Relaxed surfaces of VFe2B4 (Immm)

Miller indices refer to the conventional cell with roughly a = 3.0 Å, b = 12.7 Å, c = 2.9 Å. A slab's termination, or an adsorbate's site, needn't be the most stable one. Unless it was free, the lattice is the bulk crystal's, which may come from another functional.

A (121) slab (96 B, 48 Fe and 24 V atoms), relaxed in r2SCAN:
168
Lattice="10.7003 0 0 -2.3818 10.4783 0 0 0 25.3758" pbc="T T F"
B 9.409 1.59 7.34
B 2.868 6.829 7.34
B 6.166 4.211 7.377
B 0.209 5.208 7.429
B -0.375 9.45 7.377
B 4.368 10.447 7.429
Fe 0.562 0.729 7.527
B 3.478 2.592 7.457
Fe 4.721 5.968 7.527
B 7.637 7.831 7.457
Fe 8.061 3.318 7.613
Fe 1.52 8.557 7.613
B 7.76 1.263 7.669
B 4.509 3.884 7.71
B 1.219 6.502 7.669
B -2.032 9.123 7.71
V 5.646 1.966 7.798
V 2.356 4.591 7.794
V -0.895 7.205 7.798
V 6.515 9.83 7.794
Fe 3.185 0.571 8.012
B 1.911 2.328 7.997
Fe -0.115 3.213 7.986
B 9.333 4.98 7.957
Fe 7.345 5.81 8.012
B 6.07 7.567 7.997
Fe 4.045 8.452 7.986
B 2.792 10.219 7.957
B 7.337 2.293 9.229
B 4.075 4.964 9.221
B 0.796 7.532 9.229
B 8.234 10.203 9.221
B 4.747 0.761 9.391
B 1.468 3.374 9.399
B 8.906 6 9.391
B 5.627 8.613 9.399
Fe 9.261 1.48 9.453
Fe 6.057 4.1 9.485
Fe 2.72 6.72 9.453
Fe -0.484 9.339 9.485
V 6.899 0.09 9.703
V 3.641 2.72 9.712
V 0.358 5.329 9.703
V 7.8 7.959 9.712
Fe 8.607 3.972 9.938
Fe 2.066 9.211 9.938
Fe 1.219 1.35 10.002
B 5.763 2.038 9.952
B 2.508 4.666 9.964
Fe 5.378 6.589 10.002
B -0.778 7.278 9.952
B 6.667 9.905 9.964
B 3.183 0.487 10.138
B -0.091 3.072 10.145
B 7.343 5.726 10.138
B 4.069 8.311 10.145
B 8.602 0.527 11.257
B 5.335 3.118 11.266
B 2.061 5.766 11.257
B -1.206 8.357 11.266
B 2.736 1.564 11.426
Fe 7.283 2.271 11.39
B -0.543 4.165 11.425
B 6.895 6.803 11.426
Fe 0.742 7.51 11.39
B 3.616 9.404 11.425
Fe 4.044 4.868 11.454
Fe 8.203 10.107 11.454
V 4.869 0.87 11.682
V 1.62 3.514 11.702
V 9.028 6.109 11.682
V 5.78 8.753 11.702
B 3.755 2.826 11.95
Fe 6.605 4.766 11.927
B 7.914 8.066 11.95
Fe 0.064 10.005 11.927
B 7.033 0.224 11.956
Fe 9.914 2.125 11.98
B 0.492 5.463 11.956
Fe 3.373 7.365 11.98
B 1.165 1.263 12.128
B 8.591 3.844 12.137
B 5.324 6.502 12.128
B 2.05 9.083 12.137
B 6.584 1.32 13.238
B 3.309 3.901 13.248
B 0.043 6.559 13.238
B 7.469 9.14 13.248
Fe 8.57 0.398 13.449
B 0.72 2.338 13.426
Fe 5.261 3.039 13.396
B 8.141 4.94 13.42
Fe 2.029 5.638 13.449
B 4.879 7.577 13.426
Fe -1.28 8.278 13.396
B 1.6 10.18 13.42
V 2.854 1.651 13.674
V -0.394 4.295 13.694
V 7.014 6.89 13.674
V 3.765 9.534 13.694
Fe 0.43 0.296 13.921
B 1.739 3.6 13.95
Fe 4.59 5.535 13.921
B 5.898 8.839 13.95
B 5.018 0.999 13.951
Fe 7.892 2.893 13.986
B 9.177 6.238 13.951
Fe 1.351 8.133 13.986
B 9.84 2.046 14.11
B 6.573 4.637 14.119
B 3.299 7.286 14.11
B 0.032 9.877 14.119
B 4.565 2.092 15.231
B 1.291 4.677 15.237
B 8.725 7.331 15.231
B 5.45 9.917 15.237
B 1.967 0.498 15.412
Fe 6.568 1.193 15.438
B 9.412 3.126 15.424
Fe 3.256 3.815 15.374
B 6.126 5.737 15.412
Fe 0.027 6.432 15.438
B 2.871 8.365 15.424
Fe 7.415 9.054 15.374
V 0.834 2.444 15.664
V 8.276 5.075 15.673
V 4.993 7.684 15.664
V 1.735 10.314 15.673
Fe 9.118 1.065 15.89
Fe 5.914 3.684 15.922
Fe 2.577 6.304 15.89
Fe -0.627 8.923 15.922
B 3.007 1.79 15.977
B -0.273 4.403 15.985
B 7.166 7.029 15.977
B 3.887 9.642 15.985
B 7.837 2.871 16.147
B 1.296 8.11 16.147
B 0.4 0.2 16.155
B 4.559 5.439 16.155
B 5.842 0.185 17.419
Fe 4.589 1.951 17.39
B 2.564 2.836 17.379
Fe 1.289 4.593 17.364
B -0.699 5.424 17.419
Fe 8.748 7.191 17.39
B 6.723 8.076 17.379
Fe 5.448 9.832 17.364
V 2.119 0.574 17.582
V 9.529 3.198 17.578
V 6.278 5.813 17.582
V 2.988 8.437 17.578
B -0.035 1.28 17.666
B 7.415 3.901 17.707
B 4.124 6.52 17.666
B 0.874 9.14 17.707
Fe 7.114 1.846 17.763
Fe 3.913 4.435 17.849
Fe 0.573 7.085 17.763
Fe 8.072 9.674 17.849
B 0.996 2.572 17.919
B 8.425 5.196 17.947
B 5.156 7.811 17.919
B 1.884 10.435 17.947
B 9.009 0.953 17.999
B 5.766 3.574 18.036
B 2.468 6.192 17.999
B -0.775 8.813 18.036

A (010) slab (32 B, 16 Fe and 8 V atoms), relaxed in r2SCAN:
56
Lattice="2.9401 0 0 0 11.9426 0 0 0 25.6653" pbc="T T F"
Fe 0 0.012 7.349
Fe 0 5.984 7.349
Fe 0 2.983 7.371
Fe 0 8.954 7.371
B 1.47 1.496 7.789
B 1.47 4.485 7.775
B 1.47 7.467 7.789
B 1.47 10.456 7.775
B 0 1.496 8.774
B 0 4.483 8.765
B 0 7.467 8.774
B 0 10.454 8.765
V 1.47 0.004 9.654
V 1.47 2.993 9.674
V 1.47 5.975 9.654
V 1.47 8.965 9.674
B 0 1.496 10.529
B 0 4.486 10.495
B 0 7.467 10.529
B 0 10.457 10.495
B 1.47 4.496 11.442
B 1.47 10.467 11.442
B 1.47 1.486 11.47
B 1.47 7.457 11.47
Fe 0 3.018 12.037
Fe 0 5.941 12.019
Fe 0 8.989 12.037
Fe 0 11.912 12.019
Fe 1.47 1.546 13.646
Fe 1.47 4.469 13.628
Fe 1.47 7.517 13.646
Fe 1.47 10.44 13.628
B 0 0.029 14.195
B 0 2.991 14.223
B 0 6 14.195
B 0 8.962 14.223
B 1.47 0.02 15.136
B 1.47 5.991 15.136
B 1.47 3.001 15.17
B 1.47 8.972 15.17
V 0 1.512 16.011
V 0 4.493 15.991
V 0 7.483 16.011
V 0 10.465 15.991
B 1.47 0.019 16.891
B 1.47 3.004 16.901
B 1.47 5.991 16.891
B 1.47 8.975 16.901
B 0 0.019 17.877
B 0 3.002 17.89
B 0 5.991 17.877
B 0 8.973 17.89
Fe 1.47 1.503 18.316
Fe 1.47 4.503 18.294
Fe 1.47 7.474 18.316
Fe 1.47 10.475 18.294

A (101) slab (80 B, 40 Fe and 20 V atoms), relaxed in r2SCAN with the first 56 atoms held:
140
Lattice="8.9397 0 0 -2.8508 11.9129 0 0 0 24.0167" pbc="T T F"
Fe 3.158 0.169 10.399
B 1.308 1.233 10.436
B 4.727 1.668 10.435
Fe 2.838 2.789 10.406
Fe 0.253 3.123 10.445
B 7.304 4.244 10.416
B 1.783 4.679 10.415
Fe 6.203 6.125 10.399
B 4.352 7.189 10.436
B -1.169 7.625 10.435
Fe 5.883 8.745 10.406
Fe 3.297 9.08 10.445
B 1.409 10.2 10.416
B 4.828 10.636 10.415
Fe -0.067 5.743 10.452
Fe 2.977 11.7 10.452
B 7.631 0.112 11.473
B -0.095 1.311 11.474
V 6.775 2.208 11.475
B 4.672 3.073 11.476
B 5.909 4.306 11.47
V 3.806 5.171 11.471
B 1.735 6.068 11.473
B 2.95 7.268 11.474
V 0.88 8.165 11.475
B -1.224 9.03 11.476
B 0.014 10.263 11.47
V -2.09 11.127 11.471
B 6.228 0.19 12.51
Fe 4.378 1.254 12.547
Fe 1.708 1.636 12.494
B -0.143 2.7 12.531
B 3.276 3.135 12.53
Fe 1.388 4.256 12.501
Fe 7.742 4.59 12.54
B 5.854 5.711 12.511
B 0.333 6.146 12.51
Fe -1.518 7.21 12.547
Fe 4.752 7.592 12.494
B 2.902 8.656 12.531
B 6.321 9.092 12.53
Fe 4.432 10.212 12.501
Fe 1.847 10.547 12.54
B -0.041 11.667 12.511
V 8.25 0.681 13.566
B 6.18 1.578 13.568
B 7.395 2.778 13.569
V 5.325 3.675 13.57
B 3.221 4.54 13.571
B 4.458 5.773 13.565
V 2.355 6.638 13.566
B 0.285 7.535 13.568
B 1.5 8.735 13.569
V -0.571 9.632 13.57
B 6.266 10.496 13.571
B -1.437 11.729 13.565
B 7.595 0.179 7.29
B -0.168 1.338 7.288
B 4.656 3.157 7.26
B 5.826 4.317 7.265
B 1.7 6.136 7.29
B 2.877 7.295 7.288
B -1.239 9.114 7.26
B -0.069 10.273 7.265
V 6.7 2.248 7.439
V 3.762 5.233 7.434
V 0.805 8.205 7.439
V -2.134 11.189 7.434
B 3.191 3.226 8.12
B 5.786 5.763 8.15
B 6.235 9.183 8.12
B -0.109 11.719 8.15
B 6.138 0.216 8.166
B -0.213 2.796 8.162
B 0.242 6.172 8.166
B 2.832 8.752 8.162
Fe 4.274 1.366 8.331
Fe 1.667 1.688 8.348
Fe 7.6 4.667 8.327
Fe -1.621 7.322 8.331
Fe 4.712 7.644 8.348
Fe 1.704 10.624 8.327
Fe 1.342 4.327 8.35
Fe 4.387 10.283 8.35
V 8.237 0.728 9.423
B 6.113 1.592 9.385
B 7.37 2.838 9.382
V 5.268 3.697 9.421
B 3.175 4.581 9.365
B 4.416 5.809 9.367
V 2.342 6.684 9.423
B 0.218 7.549 9.385
B 1.475 8.795 9.382
V -0.627 9.654 9.421
B 6.22 10.537 9.365
B -1.479 11.766 9.367
Fe 0.273 3.093 14.532
Fe 3.318 9.049 14.532
Fe 3.272 0.102 14.569
B 1.316 1.213 14.597
B 4.79 1.693 14.607
Fe 2.942 2.704 14.583
B 7.312 4.162 14.621
B 1.84 4.648 14.642
Fe -0.058 5.695 14.554
Fe 6.317 6.059 14.569
B 4.36 7.169 14.597
B -1.105 7.65 14.607
Fe 5.986 8.661 14.583
B 1.417 10.118 14.621
B 4.885 10.604 14.642
Fe 2.986 11.651 14.554
V 6.825 2.124 15.644
V 3.897 5.113 15.64
V 0.93 8.08 15.644
V -1.999 11.069 15.64
B 7.702 0.067 15.837
B -0.025 1.276 15.811
B 4.764 3.039 15.823
B 5.96 4.231 15.842
B 1.807 6.023 15.837
B 3.019 7.233 15.811
B -1.131 8.996 15.823
B 0.065 10.187 15.842
Fe 4.375 1.161 16.575
Fe 1.87 1.586 16.601
B -0.077 2.792 16.626
Fe 1.504 4.123 16.618
Fe -1.093 4.608 16.552
Fe -1.521 7.117 16.575
Fe 4.914 7.542 16.601
B 2.968 8.748 16.626
Fe 4.548 10.08 16.618
Fe 1.952 10.564 16.552
B 6.207 0.128 16.658
B 3.284 3.112 16.67
B 5.919 5.713 16.685
B 0.311 6.085 16.658
B 6.328 9.068 16.67
B 0.024 11.669 16.685

A (141) slab (96 B, 48 Fe and 24 V atoms), relaxed in r2SCAN:
168
Lattice="9.9086 0 0 0.8273 12.8715 0 0 0 24.2626" pbc="T T F"
B 4.145 0.562 7.269
B 6.861 3.781 7.288
B 9.513 6.997 7.269
B 2.321 10.217 7.288
Fe 2.097 0.938 7.388
Fe 4.816 4.182 7.378
Fe 7.465 7.374 7.388
Fe 10.184 10.617 7.378
B 3.881 2.165 7.606
B 6.583 5.379 7.622
B 9.249 8.601 7.606
B 2.042 11.815 7.622
V 6.094 1.702 7.852
B 1.08 4.342 7.934
V 8.783 4.933 7.859
B 0.797 6.034 7.923
V 1.553 8.138 7.852
B 6.448 10.777 7.934
V 4.242 11.369 7.859
B 6.165 12.47 7.923
B 8.326 1.11 7.957
B 8.032 2.798 7.963
B 3.785 7.546 7.957
B 3.491 9.233 7.963
Fe 0.169 2.541 8.261
Fe 2.821 5.706 8.275
Fe 5.537 8.977 8.261
Fe 8.189 12.141 8.275
Fe 2.528 3.236 8.949
Fe 7.896 9.672 8.949
B 4.617 2.86 9.018
B 7.298 6.081 9.043
Fe 5.194 6.419 8.998
B 9.985 9.296 9.018
B 2.758 12.517 9.043
Fe 10.561 12.855 8.998
B 1.512 1.316 9.39
B 4.232 4.526 9.384
B 6.879 7.752 9.39
B 9.6 10.962 9.384
V 3.823 0.787 9.53
V 6.519 3.995 9.543
V 9.191 7.223 9.53
V 1.979 10.431 9.543
B 6.07 0.268 9.571
B 8.794 3.48 9.582
B 1.53 6.703 9.571
B 4.253 9.916 9.582
Fe 0.611 4.863 9.936
Fe 5.979 11.299 9.936
Fe 7.813 1.584 9.976
B 5.722 1.944 9.965
B 8.42 5.147 9.997
Fe 3.272 8.02 9.976
B 1.181 8.379 9.965
B 3.879 11.582 9.997
B 2.362 1.992 10.759
B 5.055 5.198 10.765
Fe 2.965 5.577 10.811
B 7.73 8.428 10.759
B 10.423 11.633 10.765
Fe 8.333 12.013 10.811
Fe 0.261 2.334 10.886
Fe 5.629 8.77 10.886
B 9.232 0.429 11.115
B 1.962 3.653 11.117
B 4.691 6.865 11.115
B 7.33 10.088 11.117
V 4.248 3.133 11.243
V 9.616 9.569 11.243
V 6.947 6.338 11.277
V 2.406 12.773 11.277
B 6.514 2.596 11.374
B 9.24 5.813 11.384
B 1.974 9.032 11.374
B 4.699 12.249 11.384
Fe 5.577 0.706 11.641
Fe 1.037 7.142 11.641
B 3.475 1.05 11.733
Fe 8.226 3.891 11.709
B 6.142 4.276 11.722
B 8.843 7.486 11.733
Fe 3.686 10.327 11.709
B 1.601 10.712 11.722
B 0.122 1.069 12.54
B 2.789 4.295 12.529
B 5.49 7.504 12.54
B 8.157 10.731 12.529
Fe 7.946 1.454 12.554
Fe 0.687 4.639 12.622
Fe 3.406 7.89 12.554
Fe 6.055 11.075 12.622
B 9.658 2.749 12.889
B 2.392 5.968 12.879
B 5.117 9.184 12.889
B 7.76 12.403 12.879
V 2.016 2.212 13.019
V 4.685 5.443 12.986
V 7.383 8.648 13.019
V 10.053 11.879 12.986
B 4.301 1.692 13.145
B 6.94 4.916 13.148
B 9.669 8.128 13.145
B 2.4 11.352 13.148
Fe 6.003 3.011 13.376
Fe 1.463 9.446 13.376
B 1.209 0.147 13.498
B 3.902 3.352 13.504
Fe 8.667 6.203 13.451
B 6.577 6.583 13.498
B 9.269 9.788 13.504
Fe 4.126 12.639 13.451
B 7.752 0.198 14.266
Fe 5.653 0.481 14.327
B 0.542 3.401 14.298
Fe 8.36 3.761 14.287
B 3.212 6.634 14.266
Fe 1.112 6.917 14.327
B 5.91 9.837 14.298
Fe 3.819 10.196 14.287
V 9.653 1.349 14.72
B 7.378 1.865 14.681
V 2.441 4.558 14.732
B 10.102 5.077 14.692
V 5.112 7.785 14.72
B 2.838 8.301 14.681
V 7.809 10.993 14.732
B 5.561 11.513 14.692
B 2.032 0.819 14.879
B 4.752 4.028 14.872
B 7.4 7.254 14.879
B 10.12 10.464 14.872
B 1.647 2.485 15.245
B 4.334 5.699 15.219
B 7.014 8.921 15.245
B 9.702 12.135 15.219
Fe 3.736 2.109 15.314
Fe 6.438 5.361 15.265
Fe 9.104 8.545 15.314
Fe 1.898 11.797 15.265
Fe 6.094 2.804 16.002
Fe 8.811 6.075 15.987
Fe 1.554 9.239 16.002
Fe 4.27 12.511 15.987
B 5.184 1.003 16.328
B 8.141 2.547 16.299
B 7.846 4.235 16.306
B 0.926 5.746 16.339
B 0.643 7.439 16.328
B 3.6 8.983 16.299
B 3.306 10.671 16.306
B 6.294 12.182 16.339
V 7.39 0.412 16.403
V 10.078 3.643 16.411
V 2.849 6.848 16.403
V 5.538 10.079 16.411
B 5.049 6.401 16.641
B 10.417 12.837 16.641
B 2.383 3.179 16.657
B 7.75 9.615 16.657
Fe 1.448 1.163 16.885
Fe 4.167 4.406 16.875
Fe 6.816 7.599 16.885
Fe 9.534 10.842 16.875
B 9.311 1.563 16.975
B 2.119 4.783 16.994
B 4.771 7.999 16.975
B 7.487 11.219 16.994
